Relaxed structures from a DFT study of Zn on Mo's site at the 1/2⟨111⟩ 71° mixed dislocation in Mo (Im-3m)

They can include metastable forms and reference structures, such as a clean host or a free molecule. Learned potentials proposed many of the starting structures, and made any amorphous part.

The defect in the dipole's cell (Mo608Zn), relaxed in PBEsol with the first 420 atoms held:
609
Lattice="37.2058 0 -0.4518 1.2365 31.0146 0.4354 0 0 8.1315" pbc="T T T"
Mo 36.503 13.11 -0.17
Mo 28.993 4.07 -0.117
Mo 36.82 4.25 -0.085
Mo 21.181 4.267 -0.144
Mo 25.13 6.333 -0.12
Mo 32.86 6.316 -0.112
Mo 17.371 6.608 -0.111
Mo 28.992 8.49 -0.117
Mo 36.648 8.634 -0.127
Mo 21.357 8.67 -0.1
Mo 32.789 10.741 -0.128
Mo 25.204 10.775 -0.101
Mo 28.992 12.929 -0.115
Mo 21.506 13.174 -0.055
Mo 13.905 9.036 0.001
Mo 17.725 11.089 -0.047
Mo 14.124 13.567 0.037
Mo 17.855 15.637 0.018
Mo 10.41 11.468 0.111
Mo 10.399 15.875 0.106
Mo 6.924 9.01 0.228
Mo 6.688 13.537 0.182
Mo 2.95 15.581 0.2
Mo 3.434 6.584 0.337
Mo 3.089 11.046 0.273
Mo 3.693 2.279 0.429
Mo 7.634 4.643 0.438
Mo 38.205 30.953 0.424
Mo 7.77 0.3 0.521
Mo 15.705 0.194 0.643
Mo 11.747 2.535 0.604
Mo 19.779 2.158 0.719
Mo 15.888 4.507 0.737
Mo 11.963 6.821 0.708
Mo 35.222 15.301 0.719
Mo 35.569 2.031 0.842
Mo 31.592 4.093 0.797
Mo 23.794 4.17 0.767
Mo 27.705 6.286 0.785
Mo 35.445 6.386 0.794
Mo 19.969 6.503 0.786
Mo 31.546 8.502 0.784
Mo 23.896 8.584 0.795
Mo 16.336 8.886 0.841
Mo 27.727 10.72 0.792
Mo 35.31 10.815 0.764
Mo 20.198 10.967 0.831
Mo 31.505 12.939 0.774
Mo 23.987 13.062 0.827
Mo 16.582 13.432 0.902
Mo 20.321 15.509 0.894
Mo 5.072 28.987 0.946
Mo 9.275 9.206 1.041
Mo 12.848 11.391 0.952
Mo 9.16 13.642 1.036
Mo 12.898 15.846 0.98
Mo 16.654 17.957 0.961
Mo 9.136 18.08 1.014
Mo 5.331 20.204 1.024
Mo 12.914 20.298 0.997
Mo 16.745 22.435 0.993
Mo 9.094 22.517 1.004
Mo 5.196 24.632 0.994
Mo 12.935 24.733 1.003
Mo 16.847 26.849 1.021
Mo 9.049 26.926 0.991
Mo 12.955 29.146 1.013
Mo 5.542 11.198 1.137
Mo 5.418 15.718 1.07
Mo 1.664 17.777 1.082
Mo 6.079 6.699 1.244
Mo 1.978 8.735 1.219
Mo 1.771 13.242 1.159
Mo 2.253 4.361 1.279
Mo 2.436 0.066 1.365
Mo 6.379 2.417 1.367
Mo 10.411 0.344 1.469
Mo 10.405 4.759 1.465
Mo 18.37 0.067 1.57
Mo 14.434 2.425 1.569
Mo 37.691 15.438 1.589
Mo 26.396 4.1 1.68
Mo 34.199 4.157 1.712
Mo 18.549 4.379 1.656
Mo 30.28 6.28 1.691
Mo 22.553 6.41 1.687
Mo 14.726 6.717 1.691
Mo 26.442 8.519 1.693
Mo 34.1 8.553 1.686
Mo 18.83 8.77 1.719
Mo 30.258 10.707 1.687
Mo 22.694 10.862 1.719
Mo 26.483 12.975 1.71
Mo 34.012 13.005 1.66
Mo 15.277 11.234 1.798
Mo 19.039 13.299 1.776
Mo 19.135 17.845 1.843
Mo 11.562 9.219 1.891
Mo 11.65 13.653 1.893
Mo 7.902 15.827 1.942
Mo 15.384 15.757 1.855
Mo 11.649 18.09 1.903
Mo 15.437 20.244 1.889
Mo 7.852 20.278 1.916
Mo 3.993 22.384 1.915
Mo 11.648 22.529 1.905
Mo 7.78 24.703 1.9
Mo 15.511 24.686 1.909
Mo 3.821 26.769 1.873
Mo 11.648 26.949 1.905
Mo 7.714 29.086 1.871
Mo 15.577 29.082 1.937
Mo 7.973 11.368 1.982
Mo 4.231 13.387 2.03
Mo 4.138 17.908 1.959
Mo 0.83 6.478 2.149
Mo 4.482 8.855 2.097
Mo 0.609 10.919 2.105
Mo 1.02 2.149 2.216
Mo 4.919 4.491 2.198
Mo 8.834 6.815 2.218
Mo 5.109 0.192 2.293
Mo 9.07 2.532 2.331
Mo 13.05 0.301 2.416
Mo 17.114 2.289 2.507
Mo 13.177 4.653 2.495
Mo 36.503 13.11 2.54
Mo 28.993 4.07 2.593
Mo 36.82 4.25 2.625
Mo 21.181 4.267 2.567
Mo 25.13 6.333 2.59
Mo 32.86 6.316 2.599
Mo 17.371 6.608 2.6
Mo 28.992 8.49 2.594
Mo 36.648 8.634 2.584
Mo 21.357 8.67 2.61
Mo 32.789 10.741 2.583
Mo 25.204 10.775 2.61
Mo 28.992 12.929 2.596
Mo 13.905 9.036 2.712
Mo 17.725 11.089 2.663
Mo 21.506 13.174 2.656
Mo 14.124 13.567 2.748
Mo 17.855 15.637 2.729
Mo 2.414 28.87 2.735
Mo 10.41 11.467 2.822
Mo 10.399 15.875 2.816
Mo 6.629 18.014 2.839
Mo 14.158 18.044 2.789
Mo 2.826 20.1 2.846
Mo 17.947 20.157 2.78
Mo 10.383 20.311 2.812
Mo 6.541 22.465 2.813
Mo 14.199 22.5 2.805
Mo 2.604 24.541 2.802
Mo 10.36 24.739 2.807
Mo 6.441 26.862 2.786
Mo 14.244 26.919 2.819
Mo 10.339 29.147 2.796
Mo 6.924 9.01 2.939
Mo 6.688 13.537 2.893
Mo 2.95 15.581 2.911
Mo 18.212 28.98 2.86
Mo 3.434 6.584 3.047
Mo 3.089 11.046 2.983
Mo 3.693 2.279 3.139
Mo 7.634 4.643 3.148
Mo 38.205 30.953 3.135
Mo 7.77 0.3 3.232
Mo 11.747 2.535 3.315
Mo 15.705 0.194 3.353
Mo 19.779 2.158 3.43
Mo 15.888 4.507 3.448
Mo 11.963 6.821 3.419
Mo 35.222 15.301 3.429
Mo 31.592 4.093 3.508
Mo 23.794 4.17 3.477
Mo 27.705 6.286 3.495
Mo 35.445 6.386 3.505
Mo 19.969 6.503 3.497
Mo 31.546 8.502 3.495
Mo 23.896 8.584 3.505
Mo 27.727 10.72 3.502
Mo 35.31 10.815 3.475
Mo 20.198 10.967 3.542
Mo 31.505 12.939 3.485
Mo 23.987 13.062 3.537
Mo 35.569 2.031 3.553
Mo 16.336 8.886 3.552
Mo 16.582 13.432 3.612
Mo 20.321 15.509 3.605
Mo 12.848 11.391 3.662
Mo 9.16 13.642 3.746
Mo 12.898 15.846 3.691
Mo 16.654 17.957 3.672
Mo 9.136 18.08 3.725
Mo 5.331 20.204 3.735
Mo 12.914 20.298 3.707
Mo 16.745 22.435 3.704
Mo 9.094 22.517 3.714
Mo 5.196 24.632 3.704
Mo 12.935 24.733 3.714
Mo 16.847 26.849 3.732
Mo 9.049 26.926 3.701
Mo 5.072 28.987 3.657
Mo 12.955 29.146 3.724
Mo 9.274 9.205 3.752
Mo 5.542 11.198 3.848
Mo 5.418 15.718 3.78
Mo 1.664 17.777 3.792
Mo 1.978 8.735 3.929
Mo 1.771 13.242 3.869
Mo 2.253 4.361 3.99
Mo 6.079 6.699 3.954
Mo 2.436 0.066 4.075
Mo 6.379 2.417 4.078
Mo 10.411 0.344 4.179
Mo 10.405 4.759 4.176
Mo 18.37 0.067 4.28
Mo 14.434 2.425 4.279
Mo 37.691 15.438 4.299
Mo 26.396 4.1 4.39
Mo 34.199 4.157 4.423
Mo 18.549 4.379 4.367
Mo 30.28 6.28 4.402
Mo 22.553 6.41 4.398
Mo 14.726 6.717 4.402
Mo 26.442 8.519 4.404
Mo 34.1 8.553 4.396
Mo 18.83 8.77 4.429
Mo 30.258 10.707 4.397
Mo 22.694 10.862 4.429
Mo 26.483 12.975 4.42
Mo 34.012 13.005 4.37
Mo 15.277 11.234 4.509
Mo 19.039 13.299 4.487
Mo 11.562 9.219 4.602
Mo 11.65 13.653 4.603
Mo 15.384 15.757 4.565
Mo 19.135 17.845 4.553
Mo 11.649 18.09 4.613
Mo 15.437 20.244 4.6
Mo 7.852 20.278 4.627
Mo 3.993 22.384 4.626
Mo 11.648 22.529 4.616
Mo 7.78 24.703 4.61
Mo 15.511 24.686 4.619
Mo 3.821 26.769 4.584
Mo 11.648 26.949 4.616
Mo 7.714 29.086 4.581
Mo 15.577 29.082 4.647
Mo 7.973 11.368 4.693
Mo 4.231 13.387 4.741
Mo 7.902 15.827 4.653
Mo 4.138 17.908 4.669
Mo 4.482 8.855 4.808
Mo 0.609 10.919 4.816
Mo 1.02 2.149 4.926
Mo 4.919 4.491 4.909
Mo 0.83 6.478 4.86
Mo 8.834 6.815 4.928
Mo 5.109 0.192 5.004
Mo 9.07 2.532 5.041
Mo 13.05 0.301 5.126
Mo 17.114 2.289 5.218
Mo 13.177 4.653 5.205
Mo 28.993 4.07 5.304
Mo 36.82 4.25 5.336
Mo 21.181 4.267 5.277
Mo 25.13 6.333 5.301
Mo 32.86 6.316 5.309
Mo 17.371 6.608 5.31
Mo 28.992 8.49 5.304
Mo 36.648 8.634 5.294
Mo 21.357 8.67 5.321
Mo 32.788 10.741 5.293
Mo 25.204 10.775 5.32
Mo 28.992 12.929 5.307
Mo 36.503 13.11 5.251
Mo 13.905 9.036 5.422
Mo 17.725 11.089 5.374
Mo 21.506 13.174 5.366
Mo 17.855 15.637 5.439
Mo 2.414 28.87 5.445
Mo 10.41 11.467 5.532
Mo 14.124 13.567 5.459
Mo 10.399 15.875 5.527
Mo 14.158 18.044 5.5
Mo 17.947 20.157 5.49
Mo 10.383 20.311 5.522
Mo 6.541 22.465 5.524
Mo 14.199 22.5 5.516
Mo 2.604 24.541 5.512
Mo 10.36 24.739 5.518
Mo 6.441 26.862 5.497
Mo 14.244 26.919 5.529
Mo 10.339 29.147 5.507
Mo 6.924 9.01 5.649
Mo 6.688 13.537 5.603
Mo 2.95 15.581 5.621
Mo 6.629 18.014 5.55
Mo 2.826 20.1 5.556
Mo 18.212 28.98 5.57
Mo 3.089 11.046 5.694
Mo 3.693 2.279 5.85
Mo 3.434 6.584 5.758
Mo 38.205 30.953 5.845
Mo 7.77 0.3 5.942
Mo 7.634 4.642 5.859
Mo 11.747 2.535 6.025
Mo 15.705 0.194 6.064
Mo 19.779 2.158 6.14
Mo 11.963 6.821 6.129
Mo 35.222 15.301 6.14
Mo 31.592 4.093 6.218
Mo 23.794 4.17 6.188
Mo 15.888 4.507 6.158
Mo 27.705 6.286 6.206
Mo 35.445 6.386 6.215
Mo 19.969 6.503 6.207
Mo 31.546 8.502 6.205
Mo 23.896 8.584 6.216
Mo 27.727 10.72 6.213
Mo 35.31 10.815 6.185
Mo 31.505 12.939 6.195
Mo 23.987 13.062 6.248
Mo 35.569 2.031 6.263
Mo 16.336 8.886 6.262
Mo 20.198 10.967 6.252
Mo 16.582 13.432 6.323
Mo 20.321 15.509 6.315
Mo 12.848 11.39 6.373
Mo 12.898 15.846 6.401
Mo 16.654 17.957 6.382
Mo 9.136 18.08 6.435
Mo 5.331 20.204 6.445
Mo 12.914 20.298 6.418
Mo 16.745 22.435 6.415
Mo 9.094 22.517 6.425
Mo 5.196 24.632 6.415
Mo 12.935 24.733 6.424
Mo 16.847 26.849 6.442
Mo 9.049 26.926 6.412
Mo 5.072 28.987 6.367
Mo 12.955 29.146 6.434
Mo 9.274 9.206 6.463
Mo 9.16 13.642 6.457
Mo 5.418 15.718 6.491
Mo 1.664 17.777 6.503
Mo 1.978 8.735 6.64
Mo 5.542 11.198 6.558
Mo 1.771 13.242 6.58
Mo 2.253 4.361 6.7
Mo 6.079 6.699 6.665
Mo 2.436 0.066 6.786
Mo 6.379 2.417 6.789
Mo 10.411 0.344 6.89
Mo 10.405 4.758 6.887
Mo 18.37 0.067 6.991
Mo 14.434 2.425 6.99
Mo 37.691 15.438 7.009
Mo 26.396 4.1 7.101
Mo 34.199 4.157 7.134
Mo 18.549 4.379 7.078
Mo 30.28 6.28 7.113
Mo 22.553 6.41 7.109
Mo 14.726 6.717 7.113
Mo 26.442 8.519 7.115
Mo 34.1 8.553 7.107
Mo 18.83 8.77 7.14
Mo 30.258 10.707 7.108
Mo 22.694 10.862 7.14
Mo 26.483 12.975 7.131
Mo 34.012 13.005 7.081
Mo 15.277 11.234 7.22
Mo 19.039 13.299 7.198
Mo 11.562 9.219 7.313
Mo 11.65 13.653 7.314
Mo 15.384 15.757 7.276
Mo 19.135 17.845 7.264
Mo 11.649 18.09 7.324
Mo 15.437 20.244 7.311
Mo 7.852 20.278 7.338
Mo 3.993 22.384 7.337
Mo 11.648 22.529 7.327
Mo 7.78 24.703 7.321
Mo 15.511 24.686 7.33
Mo 3.821 26.769 7.295
Mo 11.648 26.949 7.327
Mo 7.714 29.086 7.292
Mo 7.973 11.368 7.404
Mo 7.902 15.827 7.364
Mo 4.138 17.908 7.38
Mo 15.577 29.082 7.358
Mo 4.482 8.855 7.519
Mo 0.609 10.919 7.527
Mo 4.231 13.387 7.452
Mo 1.02 2.149 7.637
Mo 4.919 4.491 7.62
Mo 0.83 6.478 7.571
Mo 8.834 6.815 7.639
Mo 5.109 0.192 7.715
Mo 13.05 0.301 7.837
Mo 9.07 2.532 7.752
Mo 17.114 2.289 7.929
Mo 13.177 4.653 7.916
Mo 14.158 18.044 8.211
Mo 17.947 20.157 8.201
Mo 10.383 20.311 8.233
Mo 6.541 22.465 8.235
Mo 14.199 22.5 8.227
Mo 2.604 24.541 8.223
Mo 10.36 24.739 8.229
Mo 6.441 26.862 8.208
Mo 14.244 26.919 8.24
Mo 2.414 28.87 8.156
Mo 10.339 29.147 8.218
Mo 6.629 18.014 8.261
Mo 2.826 20.1 8.267
Mo 18.212 28.98 8.281
Mo 32.737 15.195 -0.156
Mo 25.065 1.934 -0.145
Mo 32.928 1.935 -0.08
Mo 25.258 15.262 -0.069
Mo 21.601 17.717 0.01
Mo 25.357 19.772 -0.017
Mo 21.806 22.247 0.068
Mo 25.896 24.283 0.099
Mo 22.097 26.638 0.137
Mo 26.215 28.581 0.228
Mo 22.274 30.949 0.222
Mo 30.293 26.3 0.317
Mo 30.231 30.669 0.328
Mo 34.265 28.606 0.426
Mo 34.575 24.319 0.544
Mo 35.095 19.823 0.648
Mo 31.477 17.385 0.747
Mo 31.363 21.803 0.721
Mo 27.685 1.871 0.779
Mo 27.744 15.174 0.805
Mo 27.795 19.647 0.823
Mo 24.06 17.583 0.884
Mo 24.292 22.12 0.941
Mo 20.441 20.05 0.956
Mo 1.457 22.283 1.021
Mo 20.673 24.516 1.001
Mo 1.184 26.658 0.962
Zn 28.735 24.218 1.13
Mo 24.757 26.503 1.058
Mo 20.864 28.86 1.072
Mo 28.9 28.476 1.201
Mo 24.94 30.819 1.153
Mo 32.872 30.72 1.27
Mo 33.022 26.384 1.36
Mo 36.95 28.742 1.361
Mo 37.551 19.972 1.514
Mo 33.712 22.011 1.55
Mo 37.209 24.436 1.452
Mo 22.429 2.038 1.641
Mo 33.95 17.485 1.603
Mo 30.301 1.872 1.705
Mo 30.241 15.147 1.68
Mo 26.518 17.455 1.745
Mo 30.22 19.575 1.67
Mo 22.786 15.38 1.768
Mo 22.913 19.925 1.832
Mo 26.719 21.981 1.769
Mo 19.283 22.349 1.888
Mo 23.264 24.405 1.906
Mo 19.461 26.753 1.933
Mo 23.534 28.725 1.998
Mo 27.45 26.387 2.063
Mo 27.594 30.709 2.091
Mo 31.582 28.492 2.184
Mo 35.533 30.828 2.208
Mo 31.835 24.203 2.292
Mo 35.727 26.531 2.302
Mo 36.156 22.164 2.399
Mo 36.409 17.632 2.468
Mo 32.664 19.653 2.51
Mo 25.065 1.935 2.565
Mo 32.926 1.933 2.63
Mo 32.737 15.197 2.555
Mo 25.259 15.262 2.642
Mo 28.992 17.372 2.598
Mo 29.076 21.882 2.571
Mo 21.601 17.718 2.721
Mo 25.365 19.788 2.692
Mo 21.806 22.247 2.779
Mo 25.921 24.297 2.813
Mo 18.089 24.609 2.812
Mo 22.095 26.638 2.847
Mo 26.208 28.59 2.942
Mo 22.273 30.951 2.932
Mo 30.238 26.257 3.037
Mo 30.232 30.672 3.04
Mo 34.265 28.607 3.138
Mo 34.563 24.323 3.252
Mo 35.095 19.823 3.358
Mo 31.359 21.822 3.443
Mo 27.685 1.87 3.49
Mo 27.744 15.175 3.515
Mo 31.478 17.383 3.456
Mo 27.792 19.632 3.533
Mo 24.059 17.582 3.593
Mo 20.441 20.051 3.666
Mo 24.294 22.125 3.656
Mo 1.456 22.283 3.731
Mo 20.67 24.517 3.714
Mo 1.184 26.657 3.672
Mo 24.755 26.5 3.773
Mo 20.866 28.859 3.783
Mo 28.675 24.21 3.855
Mo 28.903 28.478 3.915
Mo 24.939 30.821 3.866
Mo 32.874 30.723 3.983
Mo 33.022 26.383 4.07
Mo 36.95 28.741 4.072
Mo 37.55 19.973 4.225
Mo 37.208 24.434 4.163
Mo 33.951 17.485 4.314
Mo 33.712 22.011 4.261
Mo 30.3 1.875 4.414
Mo 22.431 2.034 4.351
Mo 30.241 15.148 4.39
Mo 30.225 19.568 4.371
Mo 22.786 15.38 4.479
Mo 26.518 17.453 4.454
Mo 22.913 19.925 4.54
Mo 26.722 21.978 4.479
Mo 19.282 22.348 4.599
Mo 23.272 24.407 4.611
Mo 19.46 26.753 4.643
Mo 23.533 28.727 4.708
Mo 27.466 26.359 4.752
Mo 27.592 30.71 4.801
Mo 31.57 28.477 4.888
Mo 35.536 30.829 4.917
Mo 31.84 24.206 4.994
Mo 35.726 26.529 5.011
Mo 36.157 22.164 5.109
Mo 36.409 17.632 5.178
Mo 32.661 19.657 5.222
Mo 25.066 1.935 5.277
Mo 32.925 1.932 5.342
Mo 32.737 15.195 5.265
Mo 28.993 17.369 5.31
Mo 29.062 21.771 5.291
Mo 25.257 15.26 5.352
Mo 21.601 17.717 5.432
Mo 25.361 19.776 5.4
Mo 21.803 22.249 5.49
Mo 25.909 24.293 5.533
Mo 18.088 24.609 5.523
Mo 22.096 26.636 5.559
Mo 22.272 30.95 5.644
Mo 26.223 28.568 5.661
Mo 30.253 26.253 5.759
Mo 34.264 28.608 5.849
Mo 30.234 30.669 5.752
Mo 34.567 24.32 5.969
Mo 35.095 19.821 6.068
Mo 27.685 1.87 6.2
Mo 27.743 15.175 6.225
Mo 31.478 17.383 6.167
Mo 27.79 19.627 6.25
Mo 31.354 21.834 6.158
Mo 24.059 17.581 6.303
Mo 20.441 20.051 6.377
Mo 24.292 22.121 6.359
Mo 1.457 22.283 6.442
Mo 20.67 24.515 6.424
Mo 1.185 26.657 6.383
Mo 28.702 24.158 6.488
Mo 24.759 26.504 6.482
Mo 20.864 28.859 6.493
Mo 28.894 28.479 6.619
Mo 24.94 30.819 6.574
Mo 32.876 30.725 6.689
Mo 33.025 26.378 6.777
Mo 36.95 28.741 6.782
Mo 37.55 19.973 6.935
Mo 37.21 24.435 6.872
Mo 33.951 17.485 7.024
Mo 33.715 22.011 6.968
Mo 30.301 1.873 7.126
Mo 22.43 2.036 7.063
Mo 30.241 15.148 7.102
Mo 30.224 19.559 7.09
Mo 22.785 15.38 7.19
Mo 26.518 17.451 7.167
Mo 26.707 21.958 7.181
Mo 22.912 19.922 7.252
Mo 19.283 22.349 7.31
Mo 23.276 24.409 7.327
Mo 19.46 26.753 7.354
Mo 23.534 28.725 7.418
Mo 27.512 26.307 7.483
Mo 27.594 30.709 7.513
Mo 31.576 28.484 7.603
Mo 35.535 30.83 7.629
Mo 31.829 24.206 7.717
Mo 35.728 26.531 7.723
Mo 36.159 22.163 7.82
Mo 36.409 17.632 7.889
Mo 32.661 19.658 7.929
Mo 28.991 17.371 8.023
Mo 29.044 21.852 8.008
Mo 18.088 24.61 8.234
